Relaxed crystal structures

BiCoSe (P213), relaxed in r2SCAN+rVV10:
{"group": "P2_13", "cell": {"a": 6.103}, "sites": [["Co", "4a", 0.9825, 0.9825, 0.9825], ["Bi", "4a", 0.6347, 0.6347, 0.6347], ["Se", "4a", 0.3741, 0.3741, 0.3741]]}

BiRhSe (Pbca), relaxed in r2SCAN+rVV10:
{"group": "Pbca", "cell": {"a": 6.321, "b": 6.438, "c": 12.608}, "sites": [["Rh", "8c", 0.0101, 0.1651, 0.3795], ["Bi", "8c", 0.1237, 0.043, 0.182], ["Se", "8c", 0.8694, 0.307, 0.0668]]}

TlAgBi2Se4 (R-3m), relaxed in r2SCAN+rVV10:
{"group": "R-3m", "cell": {"a": 4.197, "c": 42.259}, "sites": [["Ag", "3a", 0, 0, 0], ["Tl", "3b", 0, 0, 0.5], ["Bi", "6c", 0, 0, 0.257], ["Se", "6c", 0, 0, 0.1158], ["Se", "6c", 0, 0, 0.3693]]}

AgBiSe2 (R-3m), relaxed in r2SCAN+rVV10:
{"group": "R-3m", "cell": {"a": 4.152, "c": 19.609}, "sites": [["Ag", "3a", 0, 0, 0], ["Bi", "3b", 0, 0, 0.5], ["Se", "6c", 0, 0, 0.2545]]}

Bi2CdSe4 (Fd-3m), relaxed in r2SCAN:
{"group": "Fd-3m", "origin": 2, "cell": {"a": 11.958}, "sites": [["Cd", "8a", 0.125, 0.125, 0.125], ["Bi", "16d", 0.5, 0.5, 0.5], ["Se", "32e", 0.2541, 0.2541, 0.2541]]}

TlBiSe2 (Fd-3m), relaxed in r2SCAN:
{"group": "Fd-3m", "origin": 2, "cell": {"a": 12.41}, "sites": [["Tl", "16c", 0, 0, 0], ["Bi", "16d", 0.5, 0.5, 0.5], ["Se", "32e", 0.2599, 0.2599, 0.2599]]}

NaBiSe2 (Fd-3m), relaxed in r2SCAN+rVV10:
{"group": "Fd-3m", "origin": 2, "cell": {"a": 11.896}, "sites": [["Na", "16c", 0, 0, 0], ["Bi", "16d", 0.5, 0.5, 0.5], ["Se", "32e", 0.2521, 0.2521, 0.2521]]}

AgBi4Rh7SnSe11 (R3), relaxed in r2SCAN+rVV10:
{"group": "R3", "cell": {"a": 8.877, "c": 21.393}, "sites": [["Ag", "3a", 0, 0, 0.0028], ["Rh", "3a", 0, 0, 0.4936], ["Rh", "9b", 0.8331, 0.1529, 0.1658], ["Rh", "9b", 0.8272, 0.1605, 0.6736], ["Sn", "3a", 0, 0, 0.3157], ["Bi", "3a", 0, 0, 0.8158], ["Bi", "9b", 0.2473, 0.9959, 0.5655], ["Se", "9b", 0.2682, 0.9992, 0.0675], ["Se", "3a", 0, 0, 0.1891], ["Se", "3a", 0, 0, 0.6909], ["Se", "9b", 0.0961, 0.6903, 0.103], ["Se", "9b", 0.0596, 0.6566, 0.6034]]}

Bi4CuSnIr7Se11 (R3), relaxed in r2SCAN+rVV10:
{"group": "R3", "cell": {"a": 8.846, "c": 21.257}, "sites": [["Cu", "3a", 0, 0, 0.0048], ["Ir", "3a", 0, 0, 0.4928], ["Ir", "9b", 0.831, 0.1506, 0.1653], ["Ir", "9b", 0.8298, 0.1613, 0.6735], ["Sn", "3a", 0, 0, 0.3164], ["Bi", "3a", 0, 0, 0.8156], ["Bi", "9b", 0.2484, 0.9949, 0.5648], ["Se", "9b", 0.2613, 1.0028, 0.065], ["Se", "3a", 0, 0, 0.1895], ["Se", "3a", 0, 0, 0.691], ["Se", "9b", 0.0939, 0.6863, 0.1029], ["Se", "9b", 0.0669, 0.6578, 0.6054]]}

Bi4CuSnIr7Te3Se8 (R3), relaxed in r2SCAN:
{"group": "R3", "cell": {"a": 8.973, "c": 21.742}, "sites": [["Cu", "3a", 0, 0, -0.0016], ["Ir", "3a", 0, 0, 0.494], ["Ir", "9b", 0.8288, 0.1514, 0.1672], ["Ir", "9b", 0.8261, 0.1574, 0.6717], ["Sn", "3a", 0, 0, 0.316], ["Bi", "3a", 0, 0, 0.8155], ["Bi", "9b", 0.2499, 0.999, 0.5643], ["Te", "9b", 0.2588, 0.0046, 0.0634], ["Se", "3a", 0, 0, 0.191], ["Se", "3a", 0, 0, 0.691], ["Se", "9b", 0.0914, 0.6795, 0.1035], ["Se", "9b", 0.0702, 0.6628, 0.6037]]}

Bi4CuGeIr7Te3Se8 (R3), relaxed in r2SCAN:
{"group": "R3", "cell": {"a": 8.923, "c": 21.816}, "sites": [["Cu", "3a", 0, 0, 1.0021], ["Ir", "3a", 0, 0, 0.4971], ["Ir", "9b", 0.8337, 0.155, 0.1668], ["Ir", "9b", 0.8254, 0.1678, 0.6699], ["Ge", "3a", 0, 0, 0.3144], ["Bi", "3a", 0, 0, 0.814], ["Bi", "9b", 0.2465, 0.9899, 0.5665], ["Se", "9b", 0.2643, 0.0097, 0.0642], ["Se", "3a", 0, 0, 0.194], ["Se", "3a", 0, 0, 0.6896], ["Te", "9b", 0.0954, 0.688, 0.1025], ["Se", "9b", 0.0631, 0.6515, 0.6046]]}

Bi4CuRh4SnIr3Te3Se8 (R3), relaxed in r2SCAN+rVV10:
{"group": "R3", "cell": {"a": 8.927, "c": 21.656}, "sites": [["Cu", "3a", 0, 0, 0.9959], ["Rh", "3a", 0, 0, 0.4937], ["Rh", "9b", 0.8295, 0.1525, 0.1677], ["Ir", "9b", 0.8257, 0.1565, 0.6718], ["Sn", "3a", 0, 0, 0.3155], ["Bi", "3a", 0, 0, 0.8163], ["Bi", "9b", 0.2495, -0.0006, 0.564], ["Te", "9b", 0.2586, 0.0039, 0.0637], ["Se", "3a", 0, 0, 0.1908], ["Se", "3a", 0, 0, 0.6913], ["Se", "9b", 0.0898, 0.679, 0.1034], ["Se", "9b", 0.0722, 0.6632, 0.6045]]}
